Relaxed structures from a DFT study of a neutral Ge atom on Al's site in clean AlN(10-10)

They can include metastable forms and reference structures, such as a clean host or a free molecule. Learned potentials proposed many of the starting structures, and made any amorphous part.

A slab (Al79GeH16N80, net moment 1 μB), relaxed in r2SCAN+rVV10 with the first 48 atoms held:
176
Lattice="12.4152 0 0 0 9.9456 0 0 0 25" pbc="T T F"
H 0 4.48 6
H 3.104 4.48 6
H 6.208 4.48 6
H 9.311 4.48 6
H 0 9.453 6
H 3.104 9.453 6
H 6.208 9.453 6
H 9.311 9.453 6
H 0 2.213 6.542
H 3.104 2.213 6.542
H 6.208 2.213 6.542
H 9.311 2.213 6.542
H 0 7.186 6.542
H 3.104 7.186 6.542
H 6.208 7.186 6.542
H 9.311 7.186 6.542
Al 0 0 7.501
Al 3.104 0 7.501
Al 6.208 0 7.501
Al 9.311 0 7.501
N 0 1.898 7.501
N 3.104 1.898 7.501
N 6.208 1.898 7.501
N 9.311 1.898 7.501
Al 0 4.973 7.501
Al 3.104 4.973 7.501
Al 6.208 4.973 7.501
Al 9.311 4.973 7.501
N 0 6.871 7.501
N 3.104 6.871 7.501
N 6.208 6.871 7.501
N 9.311 6.871 7.501
Al 1.552 2.486 8.397
Al 4.656 2.486 8.397
Al 7.76 2.486 8.397
Al 10.863 2.486 8.397
N 1.552 4.385 8.397
N 4.656 4.385 8.397
N 7.76 4.385 8.397
N 10.863 4.385 8.397
Al 1.552 7.459 8.397
Al 4.656 7.459 8.397
Al 7.76 7.459 8.397
Al 10.863 7.459 8.397
N 1.552 9.357 8.397
N 4.656 9.357 8.397
N 7.76 9.357 8.397
N 10.863 9.357 8.397
N 1.551 1.88 10.176
N 4.656 1.88 10.176
N 7.76 1.88 10.176
N 10.863 1.88 10.177
Al 1.551 4.949 10.183
Al 4.656 4.949 10.183
Al 7.76 4.949 10.183
Al 10.863 4.949 10.183
N 1.551 6.853 10.175
N 4.656 6.853 10.175
N 7.76 6.853 10.175
N 10.863 6.853 10.176
Al 1.552 9.922 10.184
Al 4.656 9.922 10.184
Al 7.76 9.922 10.184
Al 10.863 9.922 10.184
Al 0 2.471 11.082
Al 3.103 2.471 11.08
Al 6.208 2.471 11.08
Al 9.311 2.471 11.082
N 0 4.366 11.088
N 3.104 4.367 11.087
N 6.208 4.367 11.087
N 9.312 4.366 11.088
Al 0 7.444 11.08
Al 3.104 7.444 11.079
Al 6.208 7.444 11.079
Al 9.312 7.444 11.08
N 0 9.34 11.089
N 3.104 9.34 11.088
N 6.208 9.34 11.088
N 9.311 9.34 11.089
N 0.001 1.88 12.876
N 3.104 1.88 12.871
N 6.208 1.88 12.871
N 9.31 1.88 12.876
Al -0.001 4.952 12.878
Al 3.103 4.953 12.877
Al 6.208 4.953 12.877
Al 9.312 4.952 12.878
N 0 6.852 12.872
N 3.103 6.853 12.871
N 6.208 6.853 12.871
N 9.312 6.852 12.872
Al 0 9.926 12.88
Al 3.104 9.926 12.879
Al 6.208 9.926 12.879
Al 9.311 9.926 12.881
Al 1.555 2.47 13.768
Al 4.656 2.471 13.761
Al 7.756 2.47 13.768
Al 10.863 2.471 13.766
N 1.551 4.366 13.77
N 4.656 4.367 13.769
N 7.76 4.366 13.77
N 10.863 4.367 13.774
Al 1.551 7.446 13.762
Al 4.656 7.446 13.761
Al 7.76 7.446 13.762
Al 10.863 7.444 13.764
N 1.552 9.341 13.775
N 4.656 9.34 13.772
N 7.759 9.341 13.775
N 10.863 9.339 13.774
N 1.562 1.88 15.571
N 4.656 1.876 15.555
N 7.75 1.88 15.571
N 10.863 1.877 15.565
Al 1.549 4.944 15.57
Al 4.656 4.949 15.569
Al 7.763 4.944 15.57
Al 10.863 4.943 15.579
N 1.551 6.849 15.559
N 7.76 6.849 15.559
N 10.863 6.848 15.562
N 4.656 6.852 15.558
Al 1.554 9.921 15.58
Al 4.656 9.919 15.578
Al 7.757 9.921 15.58
Al 10.863 9.917 15.579
Al 0.004 2.48 16.422
Al 3.125 2.486 16.433
Al 6.186 2.486 16.433
Al 9.307 2.48 16.422
N 3.103 4.369 16.443
N 6.208 4.369 16.443
Al 0 7.453 16.42
Al 3.103 7.456 16.416
Al 6.208 7.456 16.416
Al 9.311 7.453 16.42
N 0.001 4.366 16.457
N 9.311 4.366 16.457
N 0.001 9.338 16.456
N 3.104 9.341 16.458
N 6.207 9.341 16.458
N 9.311 9.338 16.456
N 0.002 1.847 18.26
N 9.309 1.847 18.26
N 3.122 1.86 18.262
N 6.19 1.86 18.262
Al 0 4.92 18.333
Al 3.08 4.916 18.295
Al 6.231 4.916 18.295
Al 9.312 4.92 18.333
N 0.001 6.82 18.259
N 3.101 6.811 18.252
N 6.211 6.811 18.252
N 9.31 6.82 18.259
Al 0.001 9.893 18.332
Al 3.112 9.897 18.337
Al 6.2 9.897 18.337
Al 9.311 9.893 18.332
Al 1.553 2.579 18.908
Al 7.758 2.579 18.909
Al 10.863 2.585 18.9
Al 4.656 7.547 18.888
Al 1.554 7.562 18.898
Al 7.757 7.562 18.898
Al 10.863 7.56 18.9
N 4.656 4.336 19.021
N 1.553 4.33 19.095
N 7.758 4.33 19.095
N 10.863 4.335 19.097
N 1.555 9.312 19.093
N 4.656 9.288 19.084
N 7.757 9.312 19.093
N 10.863 9.309 19.096
Ge 4.656 2.54 19.242

A slab (Al79GeH16N80, net moment 1 μB), relaxed in r2SCAN+rVV10 with the first 48 atoms held:
176
Lattice="12.4152 0 0 0 9.9456 0 0 0 25" pbc="T T F"
H 0 4.48 6
H 3.104 4.48 6
H 6.208 4.48 6
H 9.311 4.48 6
H 0 9.453 6
H 3.104 9.453 6
H 6.208 9.453 6
H 9.311 9.453 6
H 0 2.213 6.542
H 3.104 2.213 6.542
H 6.208 2.213 6.542
H 9.311 2.213 6.542
H 0 7.186 6.542
H 3.104 7.186 6.542
H 6.208 7.186 6.542
H 9.311 7.186 6.542
Al 0 0 7.501
Al 3.104 0 7.501
Al 6.208 0 7.501
Al 9.311 0 7.501
N 0 1.898 7.501
N 3.104 1.898 7.501
N 6.208 1.898 7.501
N 9.311 1.898 7.501
Al 0 4.973 7.501
Al 3.104 4.973 7.501
Al 6.208 4.973 7.501
Al 9.311 4.973 7.501
N 0 6.871 7.501
N 3.104 6.871 7.501
N 6.208 6.871 7.501
N 9.311 6.871 7.501
Al 1.552 2.486 8.397
Al 4.656 2.486 8.397
Al 7.76 2.486 8.397
Al 10.863 2.486 8.397
N 1.552 4.385 8.397
N 4.656 4.385 8.397
N 7.76 4.385 8.397
N 10.863 4.385 8.397
Al 1.552 7.459 8.397
Al 4.656 7.459 8.397
Al 7.76 7.459 8.397
Al 10.863 7.459 8.397
N 1.552 9.357 8.397
N 4.656 9.357 8.397
N 7.76 9.357 8.397
N 10.863 9.357 8.397
N 1.551 1.88 10.176
N 4.656 1.88 10.176
N 7.76 1.88 10.176
N 10.862 1.88 10.176
Al 1.551 4.95 10.183
Al 4.657 4.95 10.183
Al 7.761 4.95 10.184
Al 10.862 4.95 10.184
N 1.551 6.853 10.175
N 4.657 6.853 10.175
N 7.761 6.853 10.176
N 10.862 6.853 10.176
Al 1.551 9.922 10.182
Al 4.657 9.922 10.182
Al 7.761 9.922 10.183
Al 10.862 9.922 10.183
Al 3.104 2.472 11.078
Al 6.209 2.471 11.079
Al 9.311 2.471 11.082
Al 12.414 2.471 11.079
N -0.001 4.367 11.088
N 3.104 4.367 11.087
N 6.209 4.367 11.088
N 9.311 4.368 11.092
Al 3.104 7.443 11.078
Al 6.21 7.443 11.081
Al 9.311 7.443 11.087
Al 12.413 7.443 11.081
N -0.001 9.339 11.087
N 3.104 9.339 11.085
N 6.208 9.339 11.087
N 9.311 9.339 11.09
N 3.104 1.88 12.87
N 6.21 1.879 12.871
N 9.311 1.879 12.874
N 12.413 1.879 12.871
Al 3.104 4.954 12.877
Al 6.21 4.954 12.879
Al 9.311 4.954 12.884
Al 12.412 4.954 12.879
N 3.104 6.853 12.868
N 6.211 6.853 12.872
N 9.311 6.854 12.883
N 12.412 6.853 12.871
Al 3.104 9.927 12.872
Al 6.212 9.925 12.876
Al 9.311 9.924 12.881
Al 12.411 9.925 12.876
Al 1.55 2.474 13.756
Al 4.658 2.475 13.756
Al 7.761 2.473 13.766
Al 10.862 2.473 13.766
N 1.551 4.367 13.769
N 4.657 4.367 13.769
N 7.759 4.368 13.778
N 10.863 4.368 13.778
Al 1.55 7.441 13.76
Al 4.658 7.441 13.76
Al 7.757 7.443 13.778
Al 10.866 7.442 13.779
N 1.554 9.339 13.766
N 4.654 9.339 13.766
N 7.759 9.339 13.776
N 10.863 9.339 13.776
N 1.551 6.852 15.549
N 1.55 1.875 15.557
N 4.658 1.875 15.557
N 7.759 1.875 15.564
N 10.863 1.875 15.563
Al 1.549 4.95 15.573
Al 4.658 4.95 15.573
Al 7.76 4.95 15.585
Al 10.864 4.95 15.585
N 4.656 6.852 15.55
N 7.752 6.854 15.582
N 10.871 6.854 15.582
Al 1.532 9.922 15.556
Al 4.676 9.922 15.556
Al 7.763 9.913 15.58
Al 10.86 9.913 15.58
Al 3.104 2.493 16.392
Al 6.21 2.488 16.419
Al 9.312 2.48 16.425
Al 12.413 2.488 16.42
N 3.104 4.362 16.444
Al 3.103 7.425 16.426
Al 9.312 7.45 16.44
N 0.003 9.336 16.45
N 3.104 9.344 16.435
N 0.002 4.372 16.459
N 6.206 4.372 16.459
N 9.311 4.367 16.462
Al 0.022 7.446 16.459
Al 6.186 7.446 16.457
N 6.204 9.336 16.45
N 9.311 9.338 16.464
N 3.105 1.823 18.25
N 3.102 6.827 18.199
N 0 1.837 18.251
N 6.207 1.838 18.252
N 9.311 1.843 18.262
Al 0.006 4.937 18.342
Al 3.103 4.943 18.32
Al 6.202 4.937 18.341
Al 9.312 4.923 18.341
N 0.032 6.837 18.296
N 6.177 6.837 18.297
N 9.312 6.825 18.282
Ge 3.103 9.864 18.294
Al 6.213 9.885 18.304
Al 9.312 9.887 18.343
Al 12.41 9.884 18.304
Al 1.539 2.581 18.897
Al 4.668 2.584 18.897
Al 7.758 2.584 18.9
Al 10.865 2.583 18.9
Al 7.745 7.551 18.923
Al 10.88 7.55 18.924
N 1.562 4.321 19.074
N 4.646 4.324 19.075
N 7.755 4.332 19.094
N 10.868 4.332 19.094
Al 1.612 7.478 19.117
Al 4.594 7.479 19.097
N 1.571 9.305 19.051
N 4.636 9.304 19.052
N 7.748 9.308 19.099
N 10.875 9.307 19.098

A slab (Al79GeH16N80, net moment 1 μB), relaxed in r2SCAN+rVV10 with the first 48 atoms held:
176
Lattice="12.4152 0 0 0 9.9456 0 0 0 25" pbc="T T F"
H 0 4.48 6
H 3.104 4.48 6
H 6.208 4.48 6
H 9.311 4.48 6
H 0 9.453 6
H 3.104 9.453 6
H 6.208 9.453 6
H 9.311 9.453 6
H 0 2.213 6.542
H 3.104 2.213 6.542
H 6.208 2.213 6.542
H 9.311 2.213 6.542
H 0 7.186 6.542
H 3.104 7.186 6.542
H 6.208 7.186 6.542
H 9.311 7.186 6.542
Al 0 0 7.501
Al 3.104 0 7.501
Al 6.208 0 7.501
Al 9.311 0 7.501
N 0 1.898 7.501
N 3.104 1.898 7.501
N 6.208 1.898 7.501
N 9.311 1.898 7.501
Al 0 4.973 7.501
Al 3.104 4.973 7.501
Al 6.208 4.973 7.501
Al 9.311 4.973 7.501
N 0 6.871 7.501
N 3.104 6.871 7.501
N 6.208 6.871 7.501
N 9.311 6.871 7.501
Al 1.552 2.486 8.397
Al 4.656 2.486 8.397
Al 7.76 2.486 8.397
Al 10.863 2.486 8.397
N 1.552 4.385 8.397
N 4.656 4.385 8.397
N 7.76 4.385 8.397
N 10.863 4.385 8.397
Al 1.552 7.459 8.397
Al 4.656 7.459 8.397
Al 7.76 7.459 8.397
Al 10.863 7.459 8.397
N 1.552 9.357 8.397
N 4.656 9.357 8.397
N 7.76 9.357 8.397
N 10.863 9.357 8.397
N 1.551 1.88 10.176
N 4.656 1.88 10.175
N 7.76 1.88 10.176
N 10.863 1.88 10.176
Al 1.551 4.949 10.184
Al 4.656 4.949 10.184
Al 7.76 4.949 10.184
Al 10.863 4.95 10.184
N 1.551 6.853 10.176
N 4.656 6.853 10.175
N 7.761 6.853 10.176
N 10.863 6.853 10.177
Al 1.551 9.922 10.183
Al 4.656 9.922 10.183
Al 7.76 9.921 10.184
Al 10.862 9.922 10.183
Al -0.001 2.471 11.08
Al 3.104 2.472 11.078
Al 6.209 2.471 11.08
Al 9.312 2.471 11.081
N -0.001 4.367 11.089
N 3.104 4.367 11.087
N 6.208 4.366 11.088
N 9.312 4.367 11.09
Al 3.104 7.443 11.079
Al 6.209 7.443 11.08
Al 9.311 7.443 11.085
Al 12.414 7.443 11.082
N 0 9.339 11.088
N 3.103 9.339 11.085
N 6.208 9.339 11.087
N 9.312 9.339 11.089
N -0.001 1.879 12.872
N 3.103 1.88 12.871
N 6.209 1.878 12.871
N 9.312 1.879 12.873
Al 3.105 4.953 12.878
Al 6.21 4.953 12.88
Al 9.311 4.953 12.883
Al 12.413 4.954 12.88
N 3.104 6.852 12.869
N 6.21 6.852 12.87
N 9.311 6.853 12.879
N 12.414 6.853 12.875
Al 3.104 9.926 12.873
Al 6.211 9.924 12.877
Al 9.311 9.924 12.88
Al 12.412 9.924 12.877
Al 1.55 2.475 13.758
Al 4.658 2.473 13.758
Al 7.761 2.472 13.765
Al 10.862 2.472 13.765
N 1.551 4.368 13.772
N 4.656 4.365 13.77
N 7.76 4.367 13.776
N 10.863 4.367 13.777
Al 1.553 7.441 13.764
Al 4.658 7.44 13.762
Al 7.756 7.442 13.776
Al 10.863 7.442 13.774
N 1.554 9.338 13.769
N 4.653 9.338 13.768
N 7.76 9.338 13.773
N 10.864 9.339 13.776
N 4.657 6.848 15.549
N 1.551 1.875 15.559
N 4.656 1.874 15.559
N 7.761 1.873 15.56
N 10.864 1.875 15.564
Al 4.661 4.948 15.575
Al 10.86 4.948 15.583
Al 1.552 4.951 15.576
Al 7.757 4.95 15.584
N 1.557 6.854 15.561
N 7.751 6.853 15.574
N 10.865 6.852 15.577
Al 1.535 9.921 15.558
Al 4.676 9.92 15.559
Al 7.762 9.911 15.578
Al 10.858 9.914 15.579
Al 3.105 2.495 16.396
Al 6.211 2.487 16.419
Al 9.31 2.48 16.424
Al 12.413 2.487 16.418
N 3.103 4.366 16.45
Al 0.01 7.448 16.437
Al 3.122 7.421 16.441
Al 9.302 7.449 16.439
N 3.102 9.34 16.441
N 6.205 9.334 16.445
N 0.001 4.371 16.458
N 6.207 4.368 16.456
N 9.311 4.366 16.46
Al 6.186 7.443 16.463
N 0.003 9.338 16.454
N 9.312 9.336 16.463
N 6.214 1.831 18.243
N 3.124 6.832 18.232
N 0.004 1.844 18.258
N 3.094 1.821 18.253
N 9.313 1.842 18.26
Al 0 4.929 18.334
Al 3.117 4.944 18.331
Al 6.2 4.941 18.344
Al 9.306 4.923 18.34
N 0.014 6.832 18.286
N 6.179 6.835 18.276
N 9.305 6.824 18.28
Ge 3.119 9.863 18.299
Al 6.213 9.878 18.3
Al 9.307 9.886 18.341
Al 12.406 9.893 18.307
Al 1.542 2.599 18.9
Al 4.673 2.562 18.897
Al 7.757 2.58 18.899
Al 10.861 2.585 18.901
Al 7.73 7.543 18.933
Al 10.862 7.555 18.916
Al 1.596 7.499 18.963
N 1.56 4.341 19.083
N 4.65 4.299 19.067
N 7.754 4.328 19.092
N 10.866 4.334 19.093
N 1.571 9.296 19.059
N 4.641 9.32 19.056
N 7.75 9.303 19.095
N 10.875 9.309 19.099
Al 4.636 7.472 19.233

A slab (Al79GeH16N80, net moment 1 μB), relaxed in r2SCAN+rVV10 with the first 48 atoms held:
176
Lattice="12.4152 0 0 0 9.9456 0 0 0 25" pbc="T T F"
H 0 4.48 6
H 3.104 4.48 6
H 6.208 4.48 6
H 9.311 4.48 6
H 0 9.453 6
H 3.104 9.453 6
H 6.208 9.453 6
H 9.311 9.453 6
H 0 2.213 6.542
H 3.104 2.213 6.542
H 6.208 2.213 6.542
H 9.311 2.213 6.542
H 0 7.186 6.542
H 3.104 7.186 6.542
H 6.208 7.186 6.542
H 9.311 7.186 6.542
Al 0 0 7.501
Al 3.104 0 7.501
Al 6.208 0 7.501
Al 9.311 0 7.501
N 0 1.898 7.501
N 3.104 1.898 7.501
N 6.208 1.898 7.501
N 9.311 1.898 7.501
Al 0 4.973 7.501
Al 3.104 4.973 7.501
Al 6.208 4.973 7.501
Al 9.311 4.973 7.501
N 0 6.871 7.501
N 3.104 6.871 7.501
N 6.208 6.871 7.501
N 9.311 6.871 7.501
Al 1.552 2.486 8.397
Al 4.656 2.486 8.397
Al 7.76 2.486 8.397
Al 10.863 2.486 8.397
N 1.552 4.385 8.397
N 4.656 4.385 8.397
N 7.76 4.385 8.397
N 10.863 4.385 8.397
Al 1.552 7.459 8.397
Al 4.656 7.459 8.397
Al 7.76 7.459 8.397
Al 10.863 7.459 8.397
N 1.552 9.357 8.397
N 4.656 9.357 8.397
N 7.76 9.357 8.397
N 10.863 9.357 8.397
N 1.551 1.88 10.176
N 4.657 1.88 10.176
N 7.761 1.88 10.177
N 10.862 1.88 10.177
Al 1.551 4.95 10.183
Al 4.657 4.95 10.183
Al 7.761 4.949 10.183
Al 10.862 4.949 10.183
N 1.551 6.853 10.175
N 4.656 6.853 10.175
N 7.76 6.853 10.175
N 10.863 6.853 10.175
Al 1.551 9.922 10.183
Al 4.657 9.922 10.183
Al 7.761 9.922 10.184
Al 10.862 9.922 10.184
Al 3.104 2.471 11.075
Al 6.211 2.47 11.081
Al 9.311 2.47 11.088
Al 12.412 2.47 11.081
N -0.001 4.366 11.087
N 3.104 4.367 11.086
N 6.208 4.366 11.087
N 9.311 4.366 11.089
Al 3.104 7.445 11.078
Al 6.209 7.444 11.08
Al 9.311 7.444 11.082
Al 12.414 7.444 11.08
N -0.001 9.34 11.088
N 3.104 9.341 11.087
N 6.208 9.34 11.088
N 9.311 9.34 11.091
N 3.104 1.88 12.87
N 6.209 1.878 12.876
N 9.311 1.88 12.882
N 12.414 1.878 12.876
Al 3.104 4.957 12.873
Al 6.214 4.954 12.876
Al 9.311 4.951 12.881
Al 12.409 4.954 12.876
N -0.001 6.853 12.87
N 3.104 6.855 12.869
N 6.209 6.853 12.87
N 9.311 6.851 12.872
Al 3.104 9.924 12.877
Al 6.212 9.923 12.88
Al 9.311 9.925 12.885
Al 12.411 9.923 12.88
Al 1.549 2.479 13.742
Al 4.658 2.479 13.742
Al 7.759 2.471 13.78
Al 10.864 2.471 13.78
N 1.551 4.367 13.765
N 4.656 4.367 13.765
N 7.759 4.365 13.772
N 10.863 4.365 13.772
Al 1.55 7.444 13.76
Al 4.657 7.444 13.76
Al 7.761 7.443 13.768
Al 10.862 7.443 13.768
N 1.551 9.341 13.769
N 4.657 9.341 13.769
N 7.76 9.339 13.776
N 10.863 9.339 13.776
N 1.563 1.876 15.555
N 4.644 1.876 15.555
N 7.746 1.876 15.579
N 10.877 1.876 15.579
Al 7.762 4.939 15.581
Al 10.86 4.939 15.581
Al 1.527 4.954 15.562
Al 4.681 4.954 15.562
N 1.552 6.847 15.556
N 4.655 6.847 15.556
N 7.759 6.845 15.561
N 10.863 6.845 15.561
Al 1.551 9.891 15.578
Al 4.657 9.891 15.578
Al 7.76 9.916 15.587
Al 10.863 9.917 15.587
Ge 3.104 2.487 16.436
Al 9.312 2.473 16.443
N 0.002 4.359 16.446
N 3.104 4.356 16.422
N 6.206 4.359 16.446
Al 9.311 7.449 16.428
Al 3.104 7.453 16.42
Al 6.211 7.451 16.429
Al 12.411 7.451 16.429
N 3.104 9.333 16.442
Al 0.004 2.48 16.481
Al 6.204 2.48 16.48
N 9.311 4.359 16.454
N 0.002 9.34 16.455
N 6.205 9.34 16.455
N 9.311 9.336 16.458
N 3.104 1.849 18.181
N 3.104 6.806 18.231
N 6.213 6.809 18.249
N 12.41 6.809 18.249
N 9.311 1.844 18.277
N 0.031 1.852 18.296
N 6.177 1.852 18.296
Al 0.007 4.904 18.331
Al 6.201 4.904 18.331
Al 9.311 4.912 18.336
N 9.311 6.814 18.258
Al 3.104 9.885 18.328
Al 9.311 9.89 18.343
Al 3.104 4.915 18.353
Al 0.007 9.901 18.351
Al 6.2 9.901 18.351
Al 7.746 2.573 18.927
Al 10.877 2.573 18.927
Al 1.552 7.532 18.896
Al 4.656 7.533 18.896
Al 7.758 7.55 18.903
Al 10.865 7.55 18.903
Al 1.601 2.543 19.124
Al 4.607 2.544 19.119
N 1.556 4.33 19.062
N 4.652 4.329 19.062
N 7.758 4.328 19.089
N 10.865 4.328 19.089
N 1.558 9.281 19.075
N 4.649 9.282 19.076
N 7.757 9.3 19.094
N 10.866 9.3 19.094

A slab (Al79GeH16N80, net moment 1 μB), relaxed in r2SCAN+rVV10 with the first 48 atoms held:
176
Lattice="12.4152 0 0 0 9.9456 0 0 0 25" pbc="T T F"
H 0 4.48 6
H 3.104 4.48 6
H 6.208 4.48 6
H 9.311 4.48 6
H 0 9.453 6
H 3.104 9.453 6
H 6.208 9.453 6
H 9.311 9.453 6
H 0 2.213 6.542
H 3.104 2.213 6.542
H 6.208 2.213 6.542
H 9.311 2.213 6.542
H 0 7.186 6.542
H 3.104 7.186 6.542
H 6.208 7.186 6.542
H 9.311 7.186 6.542
Al 0 0 7.501
Al 3.104 0 7.501
Al 6.208 0 7.501
Al 9.311 0 7.501
N 0 1.898 7.501
N 3.104 1.898 7.501
N 6.208 1.898 7.501
N 9.311 1.898 7.501
Al 0 4.973 7.501
Al 3.104 4.973 7.501
Al 6.208 4.973 7.501
Al 9.311 4.973 7.501
N 0 6.871 7.501
N 3.104 6.871 7.501
N 6.208 6.871 7.501
N 9.311 6.871 7.501
Al 1.552 2.486 8.397
Al 4.656 2.486 8.397
Al 7.76 2.486 8.397
Al 10.863 2.486 8.397
N 1.552 4.385 8.397
N 4.656 4.385 8.397
N 7.76 4.385 8.397
N 10.863 4.385 8.397
Al 1.552 7.459 8.397
Al 4.656 7.459 8.397
Al 7.76 7.459 8.397
Al 10.863 7.459 8.397
N 1.552 9.357 8.397
N 4.656 9.357 8.397
N 7.76 9.357 8.397
N 10.863 9.357 8.397
N 1.551 1.88 10.176
N 4.657 1.88 10.176
N 7.76 1.88 10.176
N 10.863 1.88 10.176
Al 7.761 4.95 10.184
Al 10.862 4.95 10.184
Al 1.551 4.95 10.183
Al 4.657 4.95 10.183
N 1.551 6.853 10.176
N 4.657 6.853 10.176
N 7.761 6.853 10.177
N 10.862 6.853 10.177
Al 1.551 9.921 10.183
Al 4.657 9.921 10.183
Al 7.761 9.921 10.183
Al 10.862 9.921 10.183
Al 3.104 2.472 11.073
Al 6.21 2.471 11.078
Al 9.311 2.471 11.082
Al 12.413 2.471 11.079
N 0 4.366 11.089
N 3.104 4.367 11.088
N 6.208 4.366 11.089
N 9.311 4.367 11.091
Al 3.104 7.444 11.079
Al 6.21 7.444 11.082
Al 9.311 7.442 11.089
Al 12.413 7.444 11.082
N -0.001 9.34 11.086
N 3.104 9.34 11.085
N 6.209 9.34 11.086
N 9.311 9.338 11.088
N -0.001 1.878 12.874
N 3.104 1.879 12.869
N 6.208 1.878 12.874
N 9.311 1.878 12.871
Al 3.104 4.96 12.876
Al 6.213 4.956 12.879
Al 9.312 4.954 12.886
Al 12.41 4.956 12.879
N 3.104 6.855 12.869
N 6.209 6.853 12.873
N 9.311 6.852 12.882
N 12.414 6.852 12.873
Al 3.104 9.921 12.874
Al 6.213 9.92 12.877
Al 9.311 9.921 12.88
Al 12.409 9.92 12.877
Al 1.55 2.48 13.736
Al 4.657 2.48 13.735
Al 7.763 2.473 13.766
Al 10.86 2.473 13.766
N 1.552 4.365 13.771
N 4.655 4.366 13.771
N 7.759 4.367 13.778
N 10.864 4.367 13.778
Al 1.55 7.443 13.766
Al 4.657 7.443 13.766
Al 7.758 7.441 13.783
Al 10.865 7.441 13.783
N 1.55 9.342 13.763
N 4.658 9.342 13.763
N 7.76 9.337 13.77
N 10.862 9.337 13.77
N 1.565 1.874 15.558
N 4.643 1.874 15.558
N 7.754 1.871 15.556
N 10.868 1.871 15.556
Al 7.762 4.949 15.589
Al 10.862 4.949 15.59
Al 1.528 4.965 15.568
Al 4.679 4.965 15.568
N 1.555 6.848 15.555
N 4.652 6.849 15.556
N 7.751 6.849 15.582
N 10.872 6.849 15.582
Al 1.548 9.878 15.572
Al 4.659 9.878 15.571
Al 7.761 9.906 15.579
Al 10.862 9.905 15.578
Ge 3.104 2.497 16.411
Al 6.228 2.488 16.438
Al 9.312 2.473 16.425
Al 12.395 2.488 16.438
N 3.104 4.354 16.438
Al 9.312 7.447 16.447
N 0 9.332 16.441
N 3.104 9.333 16.422
N 6.208 9.333 16.443
N 0.005 4.365 16.459
N 6.203 4.365 16.459
N 9.311 4.359 16.459
Al 0.021 7.443 16.474
Al 3.102 7.446 16.451
Al 6.188 7.443 16.471
N 9.311 9.335 16.452
N 3.105 1.833 18.19
N 6.219 1.832 18.24
N 12.402 1.83 18.238
N 3.102 6.818 18.22
N 9.311 1.839 18.253
Al 9.312 4.918 18.347
N 0.035 6.827 18.3
N 6.174 6.827 18.3
N 9.312 6.817 18.283
Al 3.103 9.85 18.29
Al 0.003 9.87 18.322
Al 6.205 9.871 18.323
Al 9.312 9.881 18.334
Al 0.012 4.932 18.362
Al 3.102 4.947 18.399
Al 6.197 4.931 18.36
Al 1.535 2.531 18.908
Al 4.672 2.537 18.908
Al 7.762 2.573 18.905
Al 10.861 2.573 18.905
Al 7.744 7.547 18.93
Al 10.882 7.545 18.932
N 1.557 4.274 19.078
N 4.65 4.281 19.081
N 7.756 4.322 19.094
N 10.867 4.322 19.094
Al 1.608 7.534 19.134
Al 4.598 7.535 19.104
N 1.559 9.334 19.061
N 4.649 9.33 19.062
N 7.759 9.303 19.088
N 10.864 9.302 19.087
